Relaxed surfaces of CuIn2Se4 (Fd-3m)

Miller indices refer to the conventional cell with roughly a = 11.1 Å. A slab's termination, or an adsorbate's site, needn't be the most stable one. Unless it was free, the lattice is the bulk crystal's, which may come from another functional.

A (310) slab (12 Cu, 24 In and 48 Se atoms), relaxed in r2SCAN+rVV10 with the first 34 atoms held:
84
Lattice="10.9855 0 0 0 17.3696 0 0 0 24.7737" pbc="T T F"
In 0 5.211 10.65
Se 8.249 5.223 10.644
In 5.493 13.896 10.65
Se 8.23 13.908 10.644
Se 2.737 5.199 10.656
Se 2.756 13.884 10.656
Cu 6.866 3.474 11.518
Se 5.502 7.822 11.53
In 8.239 7.816 11.518
Se 10.976 7.81 11.506
Cu 9.612 12.159 11.518
Se 5.502 16.495 11.506
In 8.239 16.501 11.518
Se 10.976 16.507 11.53
In 0 1.737 12.387
Se 2.737 1.749 12.381
Se 8.249 1.725 12.393
Se 2.756 10.434 12.381
In 5.493 10.422 12.387
Se 8.23 10.41 12.393
Se 0.009 4.336 13.243
Se 5.483 13.021 13.243
Cu 4.12 0 13.255
In 2.746 4.342 13.255
Se 5.483 4.348 13.267
Cu 1.373 8.685 13.255
Se 0.009 13.033 13.267
In 2.746 13.027 13.255
Se 2.756 6.936 14.13
In 5.493 6.948 14.124
Se 8.23 6.96 14.118
In 0 15.633 14.124
Se 2.737 15.621 14.13
Se 8.249 15.645 14.118
Se 4.007 2.117 6.188
Se 8.258 3.635 6.767
In 5.744 3.624 7.439
Se 5.518 6.19 7.709
Se 3.151 0.729 7.906
Se 0.038 6.061 7.972
Se 10.777 14.041 8.021
Se 5.691 14.81 7.959
In 8.219 5.966 8.08
Se 1.051 10.635 8.176
Se 8.305 8.738 8.286
In 8.277 14.98 8.262
Cu 9.213 2.318 8.418
Se 8.251 0.158 8.83
In 10.795 8.383 8.977
In 5.543 17.346 8.989
Se 10.182 11.953 9.183
Se 5.43 11.249 9.614
Se 0.092 2.633 9.805
Se 5.535 2.573 9.816
Cu 6.636 9.134 9.83
In 2.842 2.647 9.865
Cu 4.66 6.365 9.858
In 2.859 11.345 9.967
Cu 0.731 14.941 9.959
In 8.352 0.814 14.807
Cu 6.224 14.588 14.815
Cu 1.143 3.024 14.944
Cu 10.153 5.794 14.916
In 8.335 9.511 14.909
Se 5.585 9.526 14.969
Se 0.042 9.586 14.958
Se 10.923 0.91 15.16
Se 4.689 0.206 15.591
In 5.302 3.775 15.796
In 0.051 12.183 15.784
Se 2.758 12.001 15.943
Cu 3.72 9.84 16.356
Se 2.812 3.421 16.487
In 2.785 14.549 16.511
Se 6.544 1.524 16.598
In 2.727 6.193 16.694
Se 5.53 6.097 16.802
Se 0.198 14.719 16.815
Se 5.284 15.488 16.752
Se 8.643 11.43 16.868
Se 0.026 5.969 17.065
In 0.251 8.535 17.334
Se 2.765 8.524 18.007
Se 9.5 10.041 18.585

A (511) slab (10 Cu, 20 In and 40 Se atoms), relaxed in r2SCAN+rVV10 with the first 24 atoms held:
70
Lattice="7.7679 0 0 -3.884 20.1817 0 0 0 24.929" pbc="T T F"
In 1.942 2.616 10.875
Se 0.013 4.482 11.413
Se 3.871 4.482 11.413
Se -1.942 14.591 11.398
Se 1.942 14.586 11.417
Cu 5.826 0.374 11.668
In 1.942 6.353 11.932
In 0 16.444 11.932
In 3.884 16.444 11.932
Cu -1.942 12.333 12.197
Se -1.942 18.303 12.448
Se 0.013 8.225 12.452
Se 3.871 8.225 12.452
Se 1.942 18.298 12.466
In 1.942 10.091 12.989
Se 1.942 1.884 13.512
Se 5.826 1.879 13.531
Se 0.013 11.957 13.527
Se 3.871 11.957 13.527
Cu 5.826 7.848 13.782
In 0 3.737 14.046
In 3.884 3.737 14.046
In 1.942 13.828 14.046
Cu -1.942 19.808 14.311
Se 5.792 9.665 6.627
Se 1.873 20.166 6.898
Se 1.862 3.093 7.434
In 4.123 1.802 7.939
In 7.416 1.759 7.923
Se 5.787 3.808 7.884
Se -0.007 13.562 7.898
Se 3.859 13.572 7.93
In -1.963 11.843 8.068
Se 5.766 7.955 8.259
Cu 1.942 18.364 8.464
In -1.939 15.164 8.818
Cu 1.491 4.654 9.194
Se 1.872 7.052 9.235
Se -0.048 17.267 9.205
Se 3.952 17.269 9.166
Cu 1.918 13.185 9.356
In -0.025 8.922 9.908
In 3.865 8.959 9.916
In -1.948 18.998 9.937
Se 1.919 10.765 10.074
Cu 5.827 4.257 10.159
Se 0.045 0.775 10.301
Se 3.818 0.772 10.308
Se -1.949 10.797 10.433
Se 5.807 5.573 14.235
Se 1.892 5.609 14.53
Se 3.778 15.623 14.596
Se 0.221 16.173 14.835
In 2.489 17.942 15.073
Se 1.945 9.44 15.768
Cu 1.025 7.243 15.943
Se 5.88 8.96 15.916
In -0.089 11.231 16.041
In 3.681 11.477 16.128
Cu -2.378 14.701 16.081
In 5.789 1.521 16.184
Se -2.708 18.705 16.165
Se -1.319 16.769 16.566
Se 1.734 13.108 16.728
Se 0.058 3.1 16.762
Se 3.968 3.347 16.822
In 6.016 5.013 16.772
Se 1.343 19.346 16.879
Se -2.045 12.657 17.182
Se -0.789 7.42 17.434

A (310) slab (12 Cu, 24 In and 48 Se atoms), relaxed in r2SCAN+rVV10 with the first 28 atoms held:
84
Lattice="10.9855 0 0 0 17.3696 0 0 0 23.9113" pbc="T T F"
Se 10.976 0.862 10.644
Se 5.502 9.547 10.644
Se 5.502 0.874 10.668
In 8.239 0.868 10.656
Cu 9.612 5.211 10.656
In 8.239 9.553 10.656
Se 10.976 9.559 10.668
Cu 6.866 13.896 10.656
Se 2.756 3.486 11.518
In 5.493 3.474 11.524
Se 8.23 3.462 11.53
Se 8.249 12.147 11.53
In 0 12.159 11.524
Se 2.737 12.171 11.518
Cu 1.373 1.737 12.393
Se 0.009 6.085 12.405
In 2.746 6.079 12.393
Se 5.483 6.073 12.381
Cu 4.12 10.422 12.393
Se 0.009 14.758 12.381
In 2.746 14.764 12.393
Se 5.483 14.77 12.405
In 5.493 0 13.261
Se 8.23 0.012 13.255
In 0 8.685 13.261
Se 2.737 8.673 13.267
Se 8.249 8.697 13.255
Se 2.756 17.358 13.267
Se 10.181 5.85 6.758
Se 6.297 14.535 6.758
Se 5.677 7.631 7.1
Se 10.801 16.316 7.1
In 8.276 7.468 7.547
In 8.202 16.152 7.547
Se 8.177 1.464 7.597
Se 8.301 10.149 7.597
Se 2.503 1.909 7.701
Se 2.99 10.594 7.701
In 10.903 1.469 8.069
In 5.575 10.154 8.069
Se 10.694 4.461 8.634
Se 5.784 13.146 8.634
Se 5.316 4.335 8.83
Se 0.177 13.02 8.83
Cu 6.515 2.333 8.934
Cu 9.964 11.017 8.934
In 2.581 4.211 8.996
In 2.912 12.896 8.996
Cu 3.527 0.48 9.291
Cu 1.965 9.164 9.291
Se 2.686 6.899 9.686
Se 2.807 15.583 9.686
In 5.373 6.936 9.757
In 0.12 15.621 9.757
Se 8.131 6.935 10.069
Se 8.348 15.62 10.069
In 8.318 2.583 14.036
Cu 6.306 7.533 14.025
In 8.16 11.268 14.036
Cu 10.173 16.218 14.025
Se 0.028 2.649 14.07
Se 5.558 2.578 14.134
Se 5.465 11.334 14.07
Se 10.92 11.263 14.134
In 0.054 5.271 14.926
In 5.438 13.955 14.926
Se 2.714 5.173 15.114
Se 2.779 13.858 15.114
Cu 3.65 3.037 15.425
Cu 1.843 11.722 15.425
In 2.765 7.946 15.808
In 2.728 16.631 15.808
Se 0.091 7.73 15.905
Se 5.402 16.414 15.905
Se 8.629 4.443 16.007
Se 7.849 13.127 16.007
Se 5.441 7.707 16.182
Se 0.052 16.392 16.182
In 0.243 1.602 16.441
In 5.25 10.287 16.441
Se 2.757 1.653 17.072
Se 2.735 10.337 17.072
Se 9.426 2.999 17.699
Se 7.052 11.684 17.699

A (110) slab (6 Cu, 12 In and 24 Se atoms), relaxed in r2SCAN+rVV10 with the first 14 atoms held:
42
Lattice="7.7679 0 0 0 10.9855 0 0 0 24.0633" pbc="T T F"
In 0 0 11.054
In 3.884 0 11.054
Se 3.897 2.737 11.054
Se 7.755 2.737 11.054
Cu 1.942 4.12 11.054
Cu 5.826 6.866 11.054
Se 0.013 8.249 11.054
Se 3.871 8.249 11.054
Se 5.826 0.009 12.983
In 5.826 2.746 12.996
Se 1.942 5.502 13.009
Se 5.826 5.483 13.009
In 1.942 8.239 12.996
Se 1.942 10.976 12.983
Se 3.931 2.985 6.932
Se 7.734 2.986 6.914
Se 0.034 8 6.914
Se 3.837 8.001 6.932
In 0 5.493 7.562
In 3.884 5.493 7.579
Cu 1.944 2.107 7.84
Cu 5.823 8.878 7.84
In 5.845 2.629 8.928
In 1.923 8.357 8.928
Se 1.94 0.083 9.07
Se 5.827 10.902 9.07
Se 5.832 5.353 9.293
Se 1.935 5.633 9.293
Se 0.178 2.785 14.764
Se 7.59 8.201 14.764
Se 3.831 2.609 15.027
In 0 5.493 15.042
Se 3.937 8.377 15.027
Cu 1.903 1.133 15.077
In 3.884 5.493 15.064
Cu 5.865 9.852 15.077
In 6.008 2.533 16.464
In 1.76 8.452 16.464
Se 5.848 5.124 16.966
Se 1.92 5.861 16.966
Se 1.221 0.021 17.113
Se 6.547 10.964 17.113

A (311) slab (16 Cu, 32 In and 64 Se atoms), relaxed in r2SCAN+rVV10:
112
Lattice="13.4545 0 0 4.4848 14.8745 0 0 0 27.589" pbc="T T F"
Se 3.47 9.093 7.594
Se 1.505 1.573 7.664
Se 9.016 5.319 7.833
Se 10.18 9.177 7.84
Se 4.284 12.865 7.847
Se 2.072 5.496 7.885
In 8.19 7.676 8.228
Se 7.321 1.602 8.268
Se 10.821 13.222 8.277
In 3.046 3.296 8.839
In 6.313 14.153 8.818
Cu 12.977 2.156 8.902
In 11.139 6.766 8.913
In 4.086 6.896 8.893
Cu 15.033 9.681 8.872
In 5.201 10.589 8.873
Se 5.461 0.389 9.231
In 13.232 14.285 9.151
Cu 7.776 3.752 9.296
Se 5.416 4.473 9.321
Cu 10.006 11.173 9.297
Se 7.636 11.872 9.313
Se 11.142 0.719 9.568
Se 12.335 4.37 9.587
Se 13.42 8.097 9.605
Se 14.462 11.883 9.586
Se 6.37 8.222 9.833
In 16.696 13.244 10.378
In 14.488 5.738 10.466
Se 2.258 3.387 11.332
Se 8.984 3.354 11.346
Se 10.085 7.091 11.342
Se 11.24 10.832 11.339
Se 4.361 10.91 11.341
Se 5.56 14.523 11.296
Se 3.248 7.083 11.377
Se 12.455 14.513 11.647
Cu 5.69 0.309 11.676
Cu 7.826 7.786 11.79
In 4.543 4.762 12.014
In 6.718 12.129 12.007
In 11.205 4.706 12.127
In 12.336 8.464 12.137
In 10.203 1.044 12.22
In 13.532 12.105 12.234
Cu 1.088 1.686 12.562
Cu 3.336 9.147 12.605
Se 5.588 2.402 12.837
Se 8.906 13.51 12.822
Se 13.39 6.086 12.941
Se 7.863 9.866 12.944
Se 15.732 13.531 12.942
Se 12.326 2.409 13.044
Se 6.733 6.023 12.959
Se 14.53 9.781 13.044
In 7.838 3.64 13.81
In 10.101 11.235 13.779
Se 3.409 5.094 14.545
Se 5.613 12.466 14.545
Se 2.207 1.344 14.647
Se 10.076 5.008 14.645
Se 4.549 8.788 14.648
Se 11.207 8.851 14.63
Se 9.033 1.364 14.767
Se 12.351 12.472 14.752
Cu 14.604 5.728 14.984
Cu 16.851 13.188 15.027
In 4.407 2.77 15.355
In 7.737 13.831 15.369
In 5.604 6.41 15.452
In 6.734 10.168 15.462
In 11.221 2.745 15.582
In 13.396 10.113 15.575
Cu 10.113 7.089 15.799
Se 5.484 0.362 15.942
Cu 12.249 14.565 15.913
Se 13.579 3.965 16.248
Se 7.855 7.783 16.247
Se 14.691 7.791 16.212
Se 8.955 11.52 16.243
Se 12.38 0.352 16.293
Se 6.699 4.042 16.25
Se 15.682 11.488 16.257
In 3.452 9.137 17.123
In 1.243 1.631 17.211
Se 11.569 6.653 17.756
Se 3.477 2.991 18.003
Se 4.519 6.778 17.984
Se 5.604 10.504 18.002
Se 6.797 14.155 18.021
Se 10.303 3.002 18.276
Cu 7.933 3.701 18.292
Se 12.524 10.401 18.268
Cu 10.163 11.122 18.293
In 4.707 0.59 18.438
Se 12.478 14.486 18.358
In 12.738 4.285 18.716
Cu 2.906 5.193 18.717
In 13.853 7.978 18.696
In 6.8 8.109 18.676
In 14.894 11.579 18.75
Cu 4.962 12.718 18.687
In 11.626 0.721 18.771
Se 7.118 1.652 19.312
Se 10.619 13.273 19.321
In 9.749 7.198 19.361
Se 13.655 2.01 19.742
Se 7.759 5.697 19.749
Se 15.867 9.379 19.704
Se 8.924 9.555 19.756
Se 16.434 13.302 19.925
Se 14.47 5.782 19.995

A (210) slab (10 Cu, 20 In and 40 Se atoms), relaxed in r2SCAN+rVV10 with the first 28 atoms held:
70
Lattice="10.9855 0 0 -5.4928 12.2822 0 0 0 26.0208" pbc="T T F"
Se 0.009 2.461 10.88
In 2.746 2.456 10.867
Se 5.483 2.452 10.855
Se -2.737 8.585 10.872
In 0 8.598 10.867
Se 2.737 8.61 10.863
Cu 4.12 6.755 11.481
In 0 4.913 12.096
Se 2.737 4.9 12.1
Se 8.249 4.926 12.091
Se 0.009 11.05 12.083
In 2.746 11.054 12.096
Se 5.483 11.058 12.108
Cu 6.866 3.071 12.71
In 0 1.228 13.324
Se 2.737 1.241 13.32
Se 8.249 1.216 13.328
In -2.746 7.369 13.324
Se -0.009 7.365 13.311
Se 5.502 7.374 13.336
Cu -1.373 11.668 13.938
Se 0.009 3.68 14.539
Se 2.756 9.838 14.548
In 2.746 3.685 14.552
Se 5.483 3.689 14.565
Se -2.756 9.813 14.556
In 5.493 9.826 14.552
Cu 1.373 7.983 15.166
Se 7.064 6.194 5.976
Se 2.796 7.692 6.839
Se 0.201 0.045 7.106
Se 5.195 1.251 7.076
In 5.305 7.489 7.364
Se 7.762 4.544 7.519
In 2.623 1.126 7.588
Cu 1.838 6.034 8.236
Se 2.661 3.755 8.268
Se 5.639 10.143 8.257
Se -0.04 9.847 8.402
In 5.345 3.59 8.465
In 2.595 9.753 8.505
Cu 10.383 0.989 9.141
Se 2.772 12.225 9.507
Se -0.087 6.162 9.61
Se 5.417 6.191 9.607
In 0.033 12.244 9.564
In 8.142 6.142 9.755
Se -2.671 12.236 9.889
Cu -4.136 10.404 10.285
Se 2.809 6.168 15.558
Se 5.448 0.118 15.812
In 5.506 6.168 15.807
In 8.12 0.403 15.894
Cu 9.12 4.092 15.896
Se 8.177 6.266 15.918
Se -5.456 12.28 15.908
Cu 3.9 10.457 16.717
In 5.468 2.72 17.007
In -2.925 8.814 16.99
Cu 2.048 0.204 17.174
Se 2.75 2.528 17.184
Se 0.072 8.05 17.151
Se 5.425 8.601 17.171
Se 8.12 2.576 17.361
In 0.177 10.683 17.773
In 2.677 5.192 17.952
Se 5.248 5.056 18.372
Se -2.351 10.848 18.539
Se 2.559 11.266 18.479
Se 0.855 6.745 19.002

A (531) slab (12 Cu, 24 In and 48 Se atoms), relaxed in r2SCAN+rVV10 with the first 32 atoms held:
84
Lattice="13.4545 0 0 -2.2424 13.2663 0 0 0 25.4973" pbc="T T F"
Se 5.614 0.933 10.887
Se 12.341 0.957 10.9
Se 4.5 7.583 10.884
Se 11.212 7.589 10.874
Cu 4.485 3.032 11.121
In 2.242 11.75 11.353
Cu 2.242 7.202 11.585
Se 8.97 2.645 11.831
Se 2.227 2.651 11.822
Se 1.113 9.301 11.819
Se 7.841 9.277 11.806
In 1.121 0.19 12.281
In 7.848 0.19 12.281
In 6.727 6.823 12.281
Se 12.341 4.345 12.744
Se 4.485 11 12.731
Se 11.228 10.995 12.741
Se 5.614 4.368 12.757
Cu 11.212 6.444 12.978
In 11.212 1.895 13.21
Cu 8.97 10.613 13.442
Se 2.242 6.057 13.688
Se 8.954 6.062 13.679
Se 1.113 12.689 13.663
Se 7.841 12.712 13.676
In 1.121 3.601 14.138
In 7.848 3.601 14.138
In 0 10.234 14.138
Se 0 1.145 14.588
Se 6.743 1.14 14.598
Se -1.113 7.779 14.614
Se 5.614 7.756 14.601
Se 3.58 6.814 6.963
Se 2.828 12.502 7.436
Se 1.692 2.264 7.891
Se -0.118 8.72 7.883
In 2.799 4.541 7.967
Cu 2.215 8.454 8.046
Se 6.712 9.181 8.035
Se 7.32 3.155 8.114
Cu 3.253 0.557 8.301
In 5.668 6.846 8.634
In 6.93 0.634 8.69
Se 11.383 4.159 8.725
Se 10.263 10.732 8.738
In -0.927 6.501 8.923
Se 3.125 10.575 8.916
Se 5.276 4.028 9.094
In 8.937 8.642 9.516
Cu 9.174 3.995 9.775
Se 8.039 6.135 9.788
Cu 9.071 12.429 9.777
Se 6.673 12.579 9.817
Se 1.374 5.65 9.959
Se 0.022 12.453 9.991
In -1.066 9.96 10.24
In -0.031 3.346 10.334
In 5.643 10.081 10.383
Cu 4.643 9.964 14.918
In 4.492 5.348 15.14
Se 3.464 2.805 15.296
Cu 4.472 0.643 15.392
Se 9.037 9.258 15.469
Se 10.021 2.857 15.561
Se 2.303 9.514 15.562
In 8.962 0.38 15.926
In 7.893 6.806 15.955
In 1.201 7.002 16.133
Se -1.479 11.095 16.434
Se 6.683 4.534 16.465
Se -0.097 4.559 16.511
Cu 13.384 0.069 16.727
Cu 10.995 4.713 16.655
Se 5.435 11.341 16.756
In 11.344 8.453 16.93
In 7.933 10.93 16.955
In 2.15 3.477 17.431
In 0.87 10.651 17.45
Se 3.239 5.877 17.571
Se 1.624 13.226 17.681
Se 8.893 13.154 17.659
Se 9.867 6.448 17.754
Se 1.709 0.95 18.241
Se 0.121 8.301 18.422

A (210) slab (10 Cu, 20 In and 40 Se atoms), relaxed in r2SCAN+rVV10 with the first 22 atoms held:
70
Lattice="10.9855 0 0 -5.4928 12.2822 0 0 0 26.6306" pbc="T T F"
Cu 4.12 6.755 11.473
In 0 4.913 12.087
Se 2.737 4.9 12.091
Se 8.249 4.926 12.083
Se 0.009 11.05 12.074
In 2.746 11.054 12.087
Se 5.483 11.058 12.1
Cu 6.866 3.071 12.701
In 0 1.228 13.315
Se 2.737 1.241 13.311
Se 8.249 1.216 13.32
In -2.746 7.369 13.315
Se -0.009 7.365 13.303
Se 5.502 7.374 13.328
Cu -1.373 11.668 13.929
Se 0.009 3.68 14.531
In 2.746 3.685 14.544
Se -2.756 9.813 14.548
Se 2.756 9.838 14.539
In 5.493 9.826 14.544
Se 5.483 3.689 14.556
Cu 1.373 7.983 15.158
Se 3.037 6.193 6.289
Se 3.463 3.122 7.364
Se 3.766 0.76 7.553
In 4.518 7.495 7.782
Se 5.309 9.92 7.929
Se 8.147 4.001 7.979
Cu 1.635 6.225 8.033
Se 0.275 9.935 8.252
In 5.644 3.751 8.624
In 2.829 10.216 8.675
Cu 9.159 2.453 9.41
Se 0.02 6.213 9.617
Se -2.892 12.269 9.585
Se 8.165 0.314 9.659
In -2.68 6.057 9.685
Se 5.544 6.142 9.684
In -0.024 12.199 9.693
Cu -4.408 10.297 10.062
Se -2.749 8.56 10.657
Se 5.414 2.389 10.822
Se 0.049 2.54 10.812
In -0.012 8.645 10.796
Se 2.753 8.625 10.812
In 2.743 2.438 10.957
Se 2.825 6.164 15.547
In 8.184 0.007 15.73
Se 5.426 0.17 15.82
In 5.614 6.1 15.793
Se 5.427 12.224 15.779
Se -2.604 6.16 16.014
Cu -0.973 4.187 16.598
In -2.758 8.626 16.933
Se 2.516 2.215 16.975
Se 5.497 8.517 16.998
In 5.362 2.635 17.13
Se 8.225 2.655 17.094
Se 0.251 8.44 17.211
Cu -3.638 12.207 17.173
In 2.649 5.522 18.024
Cu 3.499 8.803 18.118
In -0.087 11.12 18.074
Se 0.897 3.569 18.172
Se 2.68 11.065 18.343
Se 5.167 4.978 18.365
Se -2.626 10.633 18.589
In 7.816 1.201 19.125
Se 1.65 7.723 19.069
Se 5.33 1.181 19.588

A (331) slab (10 Cu, 20 In and 40 Se atoms), relaxed in r2SCAN+rVV10 with the first 24 atoms held:
70
Lattice="7.7679 0 0 3.884 16.9298 0 0 0 26.9543" pbc="T T F"
In 3.884 0.891 11.583
In 7.768 0.891 11.583
In 9.71 9.356 11.583
Se 1.942 6.695 12.224
Se 5.826 6.677 12.228
Se 3.897 15.157 12.21
Se 7.755 15.157 12.21
Cu 9.71 13.811 12.528
In 5.826 4.01 12.843
Cu 5.826 11.138 13.158
Se 1.942 1.324 13.462
Se 5.826 1.343 13.458
Se 3.871 9.792 13.475
Se 7.781 9.792 13.475
In 3.884 7.128 14.103
In 7.768 7.128 14.103
In 5.826 15.593 14.103
Se 3.897 4.464 14.731
Se 7.755 4.464 14.731
Se 5.826 12.932 14.744
Se 9.71 12.914 14.748
Cu 1.942 3.119 15.048
In 9.71 10.247 15.363
Cu 5.826 0.446 15.678
Se 9.751 10.835 7.134
Se 6.222 1.676 7.8
Se 2.653 5.863 8.133
Se 5.077 6.161 8.059
In 2.088 8.461 8.195
Se 4.064 14.112 8.158
Se 7.666 14.052 8.187
Cu 9.738 14.879 8.805
In 7.899 11.595 9.089
In 3.743 11.727 9.122
Cu 8.179 1.905 9.229
In 5.653 3.881 9.157
Se 5.835 0.174 9.639
Se 2.119 0.387 9.563
Se 7.696 8.84 9.604
Se 4.019 9.104 9.803
Cu 5.743 7.453 9.989
In 5.84 14.63 10.206
Cu 2.1 5.173 10.383
Se 7.827 3.837 10.627
Se 5.854 11.993 10.856
Se 3.858 3.559 10.965
Se 9.683 11.999 11.001
Se 5.826 7.376 15.984
Se 1.942 7.571 16.025
Se 3.87 15.998 16.11
Se 7.782 16.004 16.101
In 7.787 13.35 16.749
In 5.801 4.78 16.777
In 3.864 13.35 16.753
Cu 5.821 9.456 16.873
Se 1.944 2.013 16.971
Se 3.924 10.663 17.196
Se 7.724 10.66 17.185
Se 5.82 1.998 17.61
In 5.825 16.375 17.927
Cu 1.936 6.656 18.32
Se 5.829 13.849 18.606
Se 9.706 13.33 18.747
In 3.598 2.749 18.84
In 8.044 2.749 18.83
Se 3.916 5.281 18.795
Se 7.723 5.281 18.772
In 9.704 10.685 18.95
Se 1.926 8.374 19.962
Se 1.934 1.152 20.248

A (111) slab (6 Cu, 12 In and 24 Se atoms), relaxed in r2SCAN+rVV10 with the first 9 atoms held:
42
Lattice="7.7679 0 0 -3.884 6.7272 0 0 0 33.3675" pbc="T T F"
Se 3.897 0.008 15.093
Se 7.755 0.008 15.093
Se 5.826 3.348 15.093
Cu -1.942 5.606 15.891
In 5.826 1.121 16.684
Cu 1.942 3.364 17.477
Se -0.013 2.235 18.275
Se 3.897 2.235 18.275
Se 1.942 5.621 18.275
Se 1.942 6.204 8.329
Se 0.041 2.449 8.656
Se 3.843 2.449 8.656
Se -1.942 5.059 8.864
In 1.942 0.827 9.301
Cu 5.826 1.439 9.584
In 1.942 4.147 9.852
Cu -1.942 5.314 11.199
Se 0.152 4.453 11.883
Se 3.732 4.453 11.883
Se 1.942 0.888 12.027
Se 5.826 1.163 11.957
In 0.009 2.227 13.485
In 3.875 2.227 13.485
In 1.942 5.612 13.57
Se 1.942 3.323 15.066
Se -1.942 5.606 18.344
In 3.914 0.016 19.822
In 7.738 0.016 19.822
In 5.826 3.327 19.822
Cu 1.942 3.362 21.122
Se 1.942 1.084 21.412
Se 5.826 1.119 21.449
Se -0.031 4.501 21.411
Se 3.915 4.501 21.411
Cu 5.826 1.116 23.793
In 1.942 1.049 24.001
In -0.058 4.513 24.001
In 3.942 4.513 24.001
Se 4.051 0.092 25.069
Se 7.601 0.092 25.069
Se 5.826 3.166 25.069
Se 1.942 3.359 25.172
